Relaxed structures: Fm-3m Ar(111) on Fm-3m CeO2(111)

1 cell of Ar(111) on 1 of CeO2(111), with [01-1] along [10-1]; the film is strained by +4.8% and +4.8% in the plane and −3.9% along its normal. The learned potential PET-MAD placed the film on the substrate, for up to three pairs of terminations. DFT then relaxed up to 6 Å on each side of the interface, with the rest of the substrate held and the rest of the film rigid, and the same atoms of each slab alone.

The interface (Ar7Ce6O12), relaxed in r2SCAN+rVV10:
25
Lattice="3.8341 0 0 -1.917 3.3204 0 0 0 51.84" pbc="T T F"
O 0.004 0.002 6.808
Ce 1.919 1.106 7.563
O 0.002 2.215 8.361
O 1.918 1.107 9.882
Ce -0.002 2.216 10.678
O 0 0 11.452
O 0 2.214 13.015
Ce 0 0 13.797
O 1.917 1.107 14.58
O 0 0 16.145
Ce 1.917 1.107 16.928
O 0 2.214 17.711
O 1.916 1.107 19.284
Ce -0.002 2.213 20.069
O 1.915 3.32 20.868
O -0.003 2.213 22.392
Ce 1.914 3.32 23.185
O 1.912 1.106 23.946
Ar 1.76 3.298 26.883
Ar 1.717 1.1 30.003
Ar 0.426 2.575 33.135
Ar 0.426 0.362 36.006
Ar 2.343 1.468 38.877
Ar 0.424 2.54 41.907
Ar 0.423 0.331 44.893

The strained slab of Fm-3m Ar(111) alone (Ar7), relaxed in r2SCAN+rVV10:
7
Lattice="3.8341 0 0 -1.917 3.3204 0 0 0 32" pbc="T T F"
Ar 1.603 3.257 7.035
Ar 1.614 1.043 10.029
Ar 0.463 2.607 13.207
Ar 0.463 0.393 16.079
Ar 2.38 1.5 18.95
Ar 0.461 2.571 21.98
Ar 0.459 0.362 24.965
